Relaxed structures: amorphous SiO2/HfO2 with an oxide layer of 75% Te and 25% Al

Each slab has the added oxide between SiO2 below and HfO2 above. Learned potentials melted, quenched and relaxed it. DFT then relaxed only its middle, for up to 12 steps.

A slab (Al2Hf24O111Si24Te6), relaxed in r2SCAN:
167
Lattice="10.5 0 0 0 10.5 0 0 0 30" pbc="T T F"
O 4.412 6.795 5.434
O 7.144 5.593 5.535
O 6.762 8.245 5.574
O 9.366 8.758 5.582
O 7.743 0.365 5.768
O 1.712 7.989 5.764
Si 6.051 6.814 5.949
O 9.973 4.476 6.017
O 1.966 5.513 5.97
Si 2.872 6.86 6.155
Si 7.913 9.271 6.163
O 7.751 3.126 6.313
Si 8.308 4.665 6.339
O 5.55 1.588 6.444
Si 0.274 8.526 6.402
Si 7.18 1.645 6.643
Si 0.908 4.649 6.876
O 0.64 10.018 6.893
O 3.124 0.401 6.995
O 1.903 3.441 7.399
Si 4.538 0.977 7.562
O 5.881 6.712 7.561
O 10.245 7.582 7.602
O 8.402 5.485 7.736
O 3.268 7.054 7.732
O 7.734 9.245 7.811
Si 1.796 0.036 7.864
O 4.245 4.676 7.937
O 7.498 1.3 8.221
O 0.429 5.288 8.309
Si 4.544 6.226 8.319
Si 3.195 3.532 8.411
Si 9.655 6.299 8.387
O 5.365 10.351 8.412
O 4.045 2.17 8.52
O 1.057 1.199 8.759
Si 6.973 10.341 8.77
O 2.264 9.379 8.91
O 8.967 6.543 9.836
O 2.451 3.342 9.879
O 4.59 6.549 9.917
Si 1.687 1.889 10.133
O 6.885 4.69 10.082
O 7.283 10.212 10.337
Si 2.235 9.647 10.494
Si 8.32 5.296 10.646
O 9.411 4.134 10.72
O 2.642 0.704 10.767
O 0.69 9.432 10.893
O 0.503 2.148 11.175
Si 3.778 7.055 11.248
O 3.219 8.564 11.177
O 2.648 5.936 11.509
O 0.273 6.91 11.678
O 8.82 8.655 11.737
Te 5.914 4.393 11.757
Si 10.235 3.356 11.889
Si 10.397 8.49 11.917
Si 7.588 9.719 11.882
O 6.337 2.718 12.14
O 7.716 5.61 12.172
O 6.251 8.89 12.289
Si 1.32 5.919 12.432
O 0.771 4.423 12.532
O 4.701 6.933 12.565
O 9.241 2.818 13.004
O 7.915 0.236 13.061
Si 5.646 7.945 13.44
O 0.516 8.838 13.378
Al 8.031 6.065 13.939
O 1.551 6.527 13.938
O 9.464 6.926 14.246
O 6.684 7.068 14.25
O 2.36 2.072 14.399
Si 0.384 7.602 14.418
O 4.779 8.849 14.5
Si 8.835 3.078 14.562
O 8.166 4.53 14.675
Te 4.159 1.971 14.885
O 7.704 2 15.031
O 4.462 3.797 14.952
Te 7.719 0.118 15.19
O 9.545 10.105 15.151
O 10.186 2.898 15.425
Te 3.563 8.274 15.907
O 0.666 8.023 15.965
Hf 1.378 2.351 16.236
O 1.421 0.14 16.282
O 4.439 6.702 16.361
O 3.565 1.582 16.665
O 2.293 3.974 16.705
Hf 4.204 4.741 16.902
Te 9.896 5.495 16.891
Te 10.486 9.608 16.896
O 8.057 0.368 17.126
O 4.088 9.425 17.247
O 5.816 3.82 17.333
O 8.707 6.909 17.311
O 8.787 4.121 17.426
Hf 2.867 0.393 18.311
O 0.989 1.716 18.277
O 0.527 5.642 18.396
O 1.446 9.324 18.516
Hf 7.27 3.809 18.776
O 3.56 5.075 18.818
O 6.277 5.748 18.833
O 6.273 1.905 18.858
O 6.863 9.001 18.965
Hf 7.695 0.48 19.099
Hf 7.741 7.117 19.147
O 3.317 2.21 19.217
O 8.742 2.328 19.518
Al 2.717 3.79 19.679
O 8.614 5.282 19.831
O 4.156 10.487 19.81
O 9.544 10.46 19.841
O 9.518 7.667 19.965
Hf 0.075 1.825 20.09
Hf 10.456 5.784 20.31
O 4.14 7.431 20.267
Hf 0.49 9.031 20.321
Hf 5.025 2.055 20.413
Hf 4.956 5.626 20.382
Hf 5.343 8.954 20.386
O 1.096 3.801 20.486
O 6.397 3.753 20.698
O 1.395 0.353 20.806
O 6.523 0.336 20.87
O 1.337 7.253 20.851
O 6.633 7.264 20.903
O 3.907 3.856 20.974
O 0.133 2.052 22.452
O 5.379 2.053 22.476
O 0.132 5.551 22.451
O 5.378 5.552 22.474
O 0.132 9.051 22.452
O 5.378 9.052 22.475
O 2.661 2.045 22.661
O 7.906 2.054 22.659
O 2.66 5.547 22.658
O 7.905 5.552 22.66
O 2.661 9.047 22.661
O 7.903 9.053 22.662
Hf 1.547 0.296 22.939
Hf 1.546 3.796 22.937
Hf 1.546 7.297 22.937
Hf 6.791 0.303 22.957
Hf 6.791 3.802 22.957
Hf 6.791 7.301 22.957
Hf 9.383 2.051 24.039
Hf 9.383 5.55 24.039
Hf 9.382 9.051 24.039
Hf 4.126 2.046 24.059
Hf 4.125 5.546 24.056
Hf 4.127 9.046 24.058
O 0.174 0.301 24.407
O 5.421 0.3 24.431
O 0.177 3.798 24.407
O 5.422 3.8 24.433
O 0.176 7.302 24.406
O 5.422 7.298 24.432
O 2.978 0.296 24.48
O 8.235 0.304 24.474
O 2.979 3.796 24.474
O 8.237 3.803 24.475
O 2.978 7.296 24.475
O 8.236 7.301 24.474

A slab (Al2Hf24O111Si24Te6), relaxed in r2SCAN:
167
Lattice="10.5 0 0 0 10.5 0 0 0 30" pbc="T T F"
O 4.008 6.889 5.423
O 1.86 5.415 5.549
O 0.987 2.714 5.56
O 1.375 8.033 5.606
O 0.278 0.039 5.753
O 5.607 4.732 5.793
O 6.736 7.254 5.807
Si 2.464 6.873 6.019
O 9.162 8.438 5.96
O 5.872 1.86 6.144
Si 5.41 6.345 6.117
Si 0.933 4.253 6.182
O 9.908 4.815 6.287
Si 0.179 8.973 6.259
Si 1.073 1.298 6.412
O 6.916 9.828 6.406
O 2.594 0.757 6.633
Si 6.163 3.413 6.61
O 7.766 3.491 6.629
Si 7.649 8.38 6.598
Si 6.219 0.589 7.141
Si 8.824 4.387 7.428
O 2.664 7.051 7.639
O 1.383 4.031 7.711
O 5.21 6.527 7.715
O 4.829 0.07 7.836
O 0.527 1.597 7.942
O 0.377 8.959 7.858
Si 3.307 0.58 8.088
O 5.564 3.476 8.111
O 8.032 5.595 8.108
O 7.77 8.082 8.208
O 7.292 1.156 8.253
Si 3.836 6.4 8.566
O 3.392 2.081 8.711
Si 0.557 3.048 8.69
O 9.531 3.603 8.668
O 3.46 4.846 8.689
Si 4.21 3.451 8.974
Si 7.974 6.806 9.147
O 2.446 10.055 9.051
Si 1.074 9.26 9.298
Si 7.146 0.537 9.793
O 9.384 6.863 9.921
O 4.037 7.096 9.982
O 6.416 9.535 9.99
O 0.116 10.146 10.153
O 0.954 3.242 10.256
O 6.813 6.589 10.267
O 1.662 8.058 10.281
O 5.694 1.221 10.438
O 4.499 3.642 10.586
O 8.321 0.555 10.852
Si 3.141 8.015 10.963
O 3.877 9.491 11.042
Si 5.306 10.192 11.001
Si 9.678 6.766 11.524
Al 9.634 10.004 11.527
O 0.297 5.553 11.645
Si 0.595 3.959 11.676
Si 6.862 6.432 11.879
Te 5.716 3.346 11.995
O 9.737 8.281 12.047
O 8.385 6.043 12.273
O 5.842 5.271 12.392
O 9.956 3.11 12.515
O 2.01 3.734 12.51
O 3.223 7.424 12.452
O 5.791 10.34 12.532
O 6.502 7.799 12.67
O 10.225 0.42 12.893
O 4.579 2.936 13.339
Si 10.037 1.839 13.548
Si 6.255 9.159 13.515
O 7.613 9.737 14.195
Te 2.149 3.564 14.376
Hf 3.478 7.658 14.408
O 0.842 2.158 14.534
O 8.719 1.702 14.564
O 5.079 8.894 14.554
O 1.027 4.974 14.714
O 1.509 7.586 14.802
Si 8.112 0.364 15.248
O 9.392 6.4 15.733
Te 7.62 5.952 15.765
O 4.206 6.47 15.755
Al 0.695 6.361 15.853
Te 1.329 9.517 15.976
O 3.168 8.973 16.169
O 6.826 0.587 16.332
O 5.903 3.24 16.302
O 9.044 10.087 16.326
Te 5.099 1.619 16.467
O 6.919 7.539 16.537
O 0.63 8.086 17.018
O 1.676 0.395 17.279
O 1.343 5.559 17.32
O 7.704 5.027 17.429
Hf 4.428 7.621 17.41
Hf 7.7 9.191 17.582
O 4.787 1.63 18.311
O 5.698 9.015 18.302
Te 6.339 4.209 18.594
O 5.012 6.092 18.56
O 8.924 8.149 18.655
O 10.315 2.596 18.752
O 2.968 7.697 18.761
Hf 0.912 4.423 18.906
O 9.999 5.965 18.928
Hf 0.911 7.499 18.944
Hf 1.172 1.007 19.109
O 7.453 2.721 19.101
O 2.376 2.979 19.056
O 0.549 9.549 19.288
O 7.705 10.341 19.347
O 7.205 5.132 20.027
O 1.93 5.771 20.01
Hf 3.922 2.216 20.187
Hf 9.014 2.637 20.284
Hf 3.873 6.144 20.255
Hf 6.007 9.422 20.283
Hf 9.271 9.461 20.316
O 2.57 0.831 20.419
Hf 8.668 6.403 20.354
O 10.035 0.899 20.726
O 4.591 4.232 20.67
O 5.292 0.744 20.826
O 10.037 4.268 20.771
O 10.319 7.705 20.842
O 4.901 7.817 20.833
O 7.589 8.123 20.764
O 8.966 2.551 22.449
O 8.97 6.053 22.446
O 8.966 9.561 22.446
O 3.716 2.547 22.46
O 3.716 6.047 22.46
O 3.712 9.555 22.461
O 0.998 6.049 22.648
O 6.244 6.052 22.647
O 6.242 9.552 22.648
O 6.244 2.549 22.654
O 0.998 2.552 22.652
O 0.995 9.553 22.653
Hf 5.127 0.8 22.944
Hf 10.382 0.803 22.934
Hf 5.131 4.3 22.941
Hf 10.383 4.3 22.931
Hf 5.13 7.801 22.941
Hf 10.385 7.801 22.93
Hf 2.467 2.548 24.046
Hf 7.721 2.55 24.037
Hf 2.467 6.046 24.044
Hf 7.72 6.052 24.031
Hf 2.466 9.55 24.047
Hf 7.719 9.552 24.033
O 3.763 0.799 24.422
O 9.015 0.803 24.409
O 3.764 4.296 24.417
O 9.014 4.302 24.402
O 3.765 7.799 24.417
O 9.017 7.804 24.399
O 1.32 0.802 24.468
O 6.574 0.799 24.466
O 1.319 4.301 24.468
O 6.575 4.304 24.462
O 1.322 7.798 24.462
O 6.576 7.803 24.46

A slab (Al2Hf24O111Si24Te6), relaxed in r2SCAN:
167
Lattice="10.5 0 0 0 10.5 0 0 0 30" pbc="T T F"
O 7.545 0.778 5.375
O 10.329 0.141 5.491
O 1.851 8.677 5.603
O 4.796 1.503 5.719
O 2.401 5.958 5.821
O 2.276 0.732 5.869
O 6.737 3.185 5.887
Si 8.825 0.057 6.103
Si 6.364 1.635 6.132
O 4.416 7.71 6.104
O 8.548 8.969 6.098
Si 1.202 10.078 6.196
O 6.147 5.694 6.299
Si 2.773 7.508 6.256
O 2.776 3.269 6.379
Si 3.366 1.736 6.486
O 0.393 4.509 6.835
Si 2.027 4.667 6.789
Si 6.69 4.343 6.999
O 9.346 6.672 7.039
Si 5.548 6.995 7.06
Si 8.456 7.984 7.364
O 8.212 4.478 7.542
O 8.913 0.657 7.635
O 6.854 7.806 7.572
O 6.475 1.238 7.714
Si 9.656 5.201 7.65
O 0.888 9.844 7.787
O 2.497 7.604 7.856
O 3.584 1.217 8.001
O 5.593 3.934 8.142
O 2.55 5.073 8.277
O 4.798 6.534 8.421
Si 7.773 1.135 8.698
O 9.142 8.653 8.669
Si 3.217 6.475 8.767
Si 0.05 9.358 9.089
O 10.115 5.268 9.198
O 8.242 2.522 9.346
Si 3.998 1.075 9.518
Si 5.386 3.685 9.721
O 7.498 0.156 9.962
O 5.197 2.082 9.955
O 4.465 10.106 10.048
O 0.472 8.104 10.074
O 10.445 0.063 10.207
O 2.631 1.459 10.294
O 4.025 4.323 10.26
O 8.093 6.705 10.314
O 2.927 6.889 10.303
O 6.673 4.223 10.543
Si 10.479 4.845 10.721
Si 7.933 3.236 10.775
O 1.479 4.281 10.922
Te 9.351 7.592 11.222
O 9.336 3.827 11.271
Si 2.991 4.274 11.509
Si 7.442 0.524 11.555
Si 4.648 9.805 11.644
O 10.437 6.112 11.742
Si 10.449 0.161 11.849
O 7.374 2.118 11.809
Si 2.53 1.489 11.907
Si 3.24 7.108 11.878
O 4.435 8.232 11.967
O 6.146 10.239 12.151
O 8.866 0.15 12.26
O 0.949 1.383 12.268
O 3.506 0.244 12.401
O 3.129 2.915 12.386
O 3.489 5.561 12.383
O 0.562 9.463 12.709
O 2.167 7.587 12.958
Si 1.108 8.438 13.854
O 10.396 7.621 14.48
O 1.73 4.554 14.824
O 4.255 3.599 14.977
O 1.889 9.147 15.112
Te 3.385 5.396 15.262
Te 3.888 10.301 15.458
Te 0.199 5.649 15.713
O 5.279 1.149 15.806
O 5.054 8.862 15.804
O 1.896 6.653 16.055
Te 8.378 9.692 16.092
Te 5.074 2.939 16.578
O 10.139 9.759 16.765
O 7.474 8.297 17.018
Hf 1.214 8.453 17.046
O 7.631 0.544 17.106
O 3.924 5.102 17.069
O 0.308 4.512 17.209
O 3.175 10.096 17.194
O 10.282 7.017 17.302
O 3.558 2.335 17.442
Al 5.76 8.539 17.407
O 5.044 7.383 18.509
O 2.064 7.058 18.701
O 5.62 9.806 18.702
O 1.355 9.469 18.806
Hf 3.793 0.826 18.911
O 5.625 1.849 18.857
Hf 0.322 5.617 18.916
O 9.05 1.865 18.957
O 1.864 1.534 19.092
O 2.066 4.528 19.113
O 5.682 4.786 19.105
O 8.793 4.931 19.11
Hf 3.749 5.766 19.129
Hf 7.322 0.652 19.214
O 8.933 9.782 19.156
Hf 0.114 0.589 19.427
Al 7.218 5.567 19.601
O 7.229 7.247 20.134
O 0.003 7.271 20.258
Hf 5.32 8.474 20.346
Hf 1.896 8.331 20.389
Hf 1.982 3.091 20.503
Hf 5.509 3.201 20.489
Hf 8.998 3.256 20.474
Hf 8.879 8.417 20.538
O 3.795 2.037 20.593
O 3.639 9.771 20.566
O 7.263 2.061 20.726
O 3.705 7.216 20.673
O 0.212 4.536 20.849
O 0.176 2.024 20.871
O 3.794 4.53 20.912
O 7.069 9.764 20.908
O 7.223 4.543 21.037
O 0.227 9.759 21.008
O 1.943 3.383 22.591
O 5.444 3.383 22.589
O 8.947 3.385 22.587
O 1.936 8.634 22.584
O 5.445 8.633 22.584
O 8.955 8.635 22.584
O 1.943 0.661 22.778
O 5.444 0.658 22.78
O 8.946 0.661 22.775
O 1.942 5.909 22.78
O 5.443 5.908 22.781
O 8.944 5.911 22.776
Hf 0.192 4.792 23.071
Hf 3.691 4.794 23.074
Hf 7.194 4.794 23.071
Hf 0.194 10.042 23.069
Hf 3.691 10.047 23.067
Hf 7.197 10.046 23.065
Hf 1.943 2.127 24.173
Hf 5.445 2.13 24.17
Hf 8.946 2.128 24.169
Hf 1.941 7.381 24.168
Hf 5.444 7.38 24.167
Hf 8.946 7.38 24.167
O 0.19 3.42 24.545
O 3.694 3.423 24.546
O 7.196 3.422 24.542
O 0.195 8.672 24.547
O 3.69 8.674 24.535
O 7.197 8.673 24.535
O 0.194 0.977 24.596
O 3.694 0.981 24.595
O 7.195 0.981 24.593
O 0.191 6.229 24.596
O 3.692 6.234 24.596
O 7.194 6.233 24.594

A slab (Al2Hf24O111Si24Te6), relaxed in r2SCAN:
167
Lattice="10.5 0 0 0 10.5 0 0 0 30" pbc="T T F"
O 3.939 5.173 5.441
O 6.318 6.711 5.418
O 8.316 8.392 5.596
O 9.181 1.003 5.738
O 1.421 1.264 5.672
O 1.202 4.577 5.736
O 3.978 0.631 5.872
O 8.992 4.563 5.934
O 10.44 6.802 5.944
O 5.67 9.144 5.904
O 0.269 9.429 5.872
O 6.534 1.057 6.096
Si 5.37 5.598 6.109
Si 6.825 8.054 6.179
Si 0.126 0.5 6.255
O 6.305 4.277 6.266
Si 2.709 4.539 6.328
Si 9.786 8.22 6.303
Si 10.389 5.257 6.417
Si 5.329 0.082 6.547
Si 2.78 1.459 6.541
O 3.137 3.019 6.625
Si 7.97 1.132 6.819
Si 7.769 4.099 6.924
O 8.038 2.604 7.454
O 4.993 6.322 7.51
O 2.613 5.385 7.713
O 7.034 8.044 7.808
O 0.086 0.824 7.867
O 9.595 8.329 7.918
O 8.042 10.459 7.931
O 2.591 0.856 8.042
O 10.423 5.112 8.051
O 5.168 0.045 8.17
O 7.86 4.992 8.274
Si 8.206 8.943 8.496
Si 3.793 6.082 8.553
Si 1.27 0.757 8.969
Si 9.235 4.966 9.143
O 3.131 7.54 9.082
O 1.302 9.727 9.545
Si 5.066 0.098 9.779
O 9.384 3.467 9.819
O 4.171 5.221 9.84
O 1.179 2.053 9.923
Si 2.576 8.78 9.991
O 8.396 8.901 10.092
O 3.701 9.904 10.202
O 5.162 1.635 10.253
O 9.225 6.047 10.305
O 6.141 9.794 10.706
Si 0 2.814 10.759
Si 4.308 4.869 11.409
Si 7.438 9.142 11.377
O 5.572 3.859 11.543
O 2.181 8.27 11.483
Si 5.655 2.254 11.676
O 0.495 4.068 11.69
O 10.077 1.63 11.787
O 7.247 1.886 11.913
O 3.04 4.03 11.97
O 7.289 7.709 12.13
Hf 8.75 6.359 12.173
O 4.622 6.148 12.314
O 8.233 10.042 12.5
Si 1.681 3.946 12.816
O 4.853 1.701 12.942
Si 2.256 9.034 12.909
O 1.239 10.315 12.987
Si 0.408 1.198 13.135
O 7.63 5.138 13.109
O 3.749 9.635 13.184
O 10.134 6.846 13.444
O 1.437 2.451 13.479
Te 7.734 1.02 13.579
Hf 5.898 5.96 13.826
O 1.579 5.161 13.865
O 1.964 7.899 14.013
O 9.708 1.023 14.21
O 6.217 10.245 14.199
Si 0.989 6.628 14.318
Te 4.43 0.349 14.489
O 4.806 5 15.125
O 5.892 7.453 15.096
Te 8.222 3.898 15.746
O 7.278 5.505 15.789
O 0.766 6.672 15.889
O 4.241 9.544 15.931
Te 7.657 8.265 16.139
O 9.767 4.465 16.616
Hf 5.234 6.07 16.752
Al 10.24 6.094 17.137
O 7.666 9.93 17.069
O 7.352 3.106 17.171
O 3.513 7.07 17.163
O 8.918 7.253 17.307
Te 2.928 8.87 17.274
O 6.495 7.567 17.518
O 5.568 4.981 18.392
Te 2.139 3.64 18.495
O 4.185 9.229 18.591
O 0.599 5.783 18.653
O 3.421 2.315 18.799
O 9.055 1.861 18.884
Hf 7.901 0.121 18.999
O 1.679 8.304 18.961
O 8.392 5.324 19.128
O 9.214 8.941 19.147
Hf 7.558 3.414 19.206
O 3.014 5.199 19.175
O 6.422 1.508 19.334
Hf 7.749 7.377 19.277
Al 2.089 6.716 19.602
O 6.724 9.215 19.829
O 0.945 3.424 19.959
Hf 4.865 5.239 20.329
O 6.072 6.896 20.329
O 0.952 0.161 20.366
Hf 4.741 1.953 20.42
Hf 10.022 5.356 20.429
Hf 0.194 8.824 20.443
Hf 4.873 8.754 20.401
Hf 10.256 1.698 20.52
O 6.147 3.659 20.596
O 3.578 7.09 20.732
O 4.068 0.101 20.924
O 8.829 0.264 20.933
O 8.987 3.544 20.894
O 0.916 6.868 20.901
O 8.924 7.062 20.923
O 3.679 3.59 21.015
O 4.864 1.83 22.565
O 10.113 1.829 22.563
O 4.864 5.335 22.565
O 10.114 5.338 22.561
O 4.864 8.835 22.565
O 10.116 8.836 22.562
O 2.337 1.839 22.759
O 7.586 1.84 22.758
O 2.337 5.338 22.759
O 7.585 5.339 22.757
O 2.337 8.838 22.758
O 7.588 8.837 22.758
Hf 3.452 0.088 23.048
Hf 8.702 0.089 23.046
Hf 8.7 3.59 23.048
Hf 3.452 7.09 23.048
Hf 8.702 7.088 23.046
Hf 3.451 3.589 23.051
Hf 0.866 1.835 24.147
Hf 6.116 1.836 24.149
Hf 0.865 5.337 24.147
Hf 6.117 5.337 24.149
Hf 0.866 8.837 24.147
Hf 6.118 8.837 24.148
O 4.824 0.089 24.521
O 10.073 0.088 24.519
O 4.823 3.587 24.523
O 10.073 3.59 24.517
O 4.823 7.091 24.521
O 10.072 7.09 24.519
O 2.013 0.088 24.571
O 7.265 0.087 24.571
O 2.014 3.587 24.575
O 7.264 3.589 24.575
O 2.014 7.087 24.573
O 7.265 7.086 24.573

A slab (Al2Hf24O111Si24Te6), relaxed in r2SCAN:
167
Lattice="10.5 0 0 0 10.5 0 0 0 30" pbc="T T F"
O 1.486 5.811 5.3
O 1.448 0.438 5.594
O 2.027 2.975 5.556
O 0.643 8.482 5.657
O 9.312 0.175 5.975
O 3.98 1.221 5.971
Si 1.259 4.335 6.013
O 6.756 0.891 6.137
O 10.128 4.132 6.053
Si 1.515 7.2 6.209
O 5.111 9.277 6.218
Si 0.287 9.986 6.216
Si 2.407 1.551 6.29
O 3.102 7.544 6.423
Si 5.26 0.381 6.542
Si 8.188 0.898 6.949
Si 4.492 8.036 7.101
O 7.865 5.227 7.23
O 8.543 2.497 7.276
Si 9.067 4.085 7.308
O 5.612 6.841 7.297
O 1.867 4.511 7.517
O 0.76 6.857 7.615
O 0.387 9.993 7.839
O 2.063 1.444 7.92
O 5.217 0.581 8.143
Si 6.961 6.324 8.095
O 8.077 10.421 8.294
Si 0.943 5.465 8.437
O 7.754 7.709 8.528
O 10.018 4.666 8.559
O 4.125 8.691 8.558
Si 0.948 0.635 8.84
O 10.34 1.786 9.197
Si 7.769 9.176 9.262
Si 4.861 9.972 9.251
O 6.661 5.555 9.498
O 6.272 9.406 9.879
O 8.382 3.592 9.975
O 1.486 5.501 9.964
O 1.076 10.225 10.186
Si 9.612 2.61 10.393
O 8.912 9.325 10.376
O 4.013 0.048 10.486
Si 7.623 4.88 10.628
Si 10.39 9.454 11.053
O 0.299 3.388 11.169
O 8.658 6.008 11.184
O 0.21 7.882 11.307
O 8.835 1.567 11.365
Si 1.221 4.71 11.377
O 5.703 1.699 11.7
O 6.673 4.28 11.784
Si 4.403 0.75 11.895
O 2.645 4.258 12.001
Si 9.808 6.764 12.095
O 3.171 1.687 12.373
O 0.431 5.638 12.434
O 10.363 10.244 12.457
Si 6.225 2.964 12.627
Si 3.265 3.178 13.034
O 4.625 10.102 13.057
Te 9.114 1.114 13.204
Te 4.931 8.186 13.19
O 4.834 3.454 13.373
O 9.101 7.44 13.371
O 7.829 10.277 13.412
O 7.397 2.458 13.603
O 3.611 7.73 14.35
O 2.389 3.196 14.395
O 6.311 8.241 14.453
Hf 8.303 8.658 14.708
O 9.881 9.985 15.07
Te 1.289 9.296 15.43
O 0.915 7.465 15.705
Te 6.307 1.065 15.79
O 2.802 1.061 15.898
Si 2.712 2.707 15.898
O 7.643 10.274 16.24
O 9.714 2.33 16.282
O 4.193 3.148 16.374
O 8.917 7.675 16.378
O 10.117 5.293 16.545
Si 10.272 6.861 16.762
O 2.923 9.184 16.774
O 5.07 10.492 16.796
O 2.99 5.777 16.947
Te 4.196 7.251 16.859
Hf 9.573 0.59 16.997
O 6.977 2.224 17.039
O 1.608 3.087 17
Si 3.478 0.17 17.088
O 5.499 5.85 17.125
O 0.68 9.904 17.093
Al 10.234 3.719 17.255
Al 4.503 4.425 17.488
O 0.395 7.101 18.301
O 3.276 0.882 18.562
O 0.342 1.312 18.615
O 8.843 3.68 18.629
O 5.801 3.92 18.73
O 3.429 7.447 18.732
O 8.51 0.547 18.818
O 5.982 7.888 18.831
O 0.741 4.244 18.868
O 3.319 4.221 18.91
O 6.006 0.687 19.072
Hf 7.148 2.427 19.127
Hf 1.871 2.476 19.126
Hf 1.976 5.933 19.107
Te 7.167 6.24 19.055
O 8.396 7.832 19.108
Hf 7.146 9.536 19.412
O 0.43 9.464 20.336
Hf 4.511 0.672 20.448
Hf 9.937 0.701 20.395
Hf 9.829 4.143 20.398
O 5.773 5.987 20.426
Hf 9.993 7.771 20.378
Hf 4.663 4.124 20.479
Hf 4.475 7.83 20.451
O 0.549 6.042 20.624
O 8.406 5.828 20.69
O 3.219 2.405 20.783
O 0.571 2.496 20.756
O 5.766 2.47 20.769
O 8.453 2.462 20.829
O 3.217 6.003 20.847
O 5.758 9.442 20.83
O 3.292 9.477 20.855
O 8.457 9.578 20.931
O 4.342 0.718 22.529
O 9.588 0.727 22.517
O 4.346 4.22 22.527
O 9.59 4.225 22.521
O 4.346 7.712 22.532
O 9.593 7.722 22.522
O 1.815 0.713 22.713
O 7.061 0.728 22.721
O 1.815 4.212 22.715
O 7.063 4.23 22.726
O 1.819 7.712 22.72
O 7.064 7.724 22.724
Hf 2.931 2.465 23.007
Hf 8.177 2.477 23.006
Hf 2.933 5.961 23.01
Hf 8.179 5.976 23.01
Hf 2.932 9.464 23.012
Hf 8.176 9.477 23.004
Hf 0.342 0.715 24.101
Hf 5.593 0.723 24.115
Hf 0.343 4.213 24.105
Hf 5.592 4.223 24.117
Hf 0.344 7.713 24.106
Hf 5.594 7.72 24.119
O 1.491 2.462 24.528
O 4.299 2.472 24.484
O 6.742 2.474 24.537
O 9.549 2.473 24.477
O 1.488 5.96 24.529
O 4.296 5.964 24.492
O 6.741 5.976 24.543
O 9.547 5.971 24.483
O 1.486 9.463 24.529
O 4.295 9.47 24.491
O 6.738 9.474 24.534
O 9.546 9.476 24.475
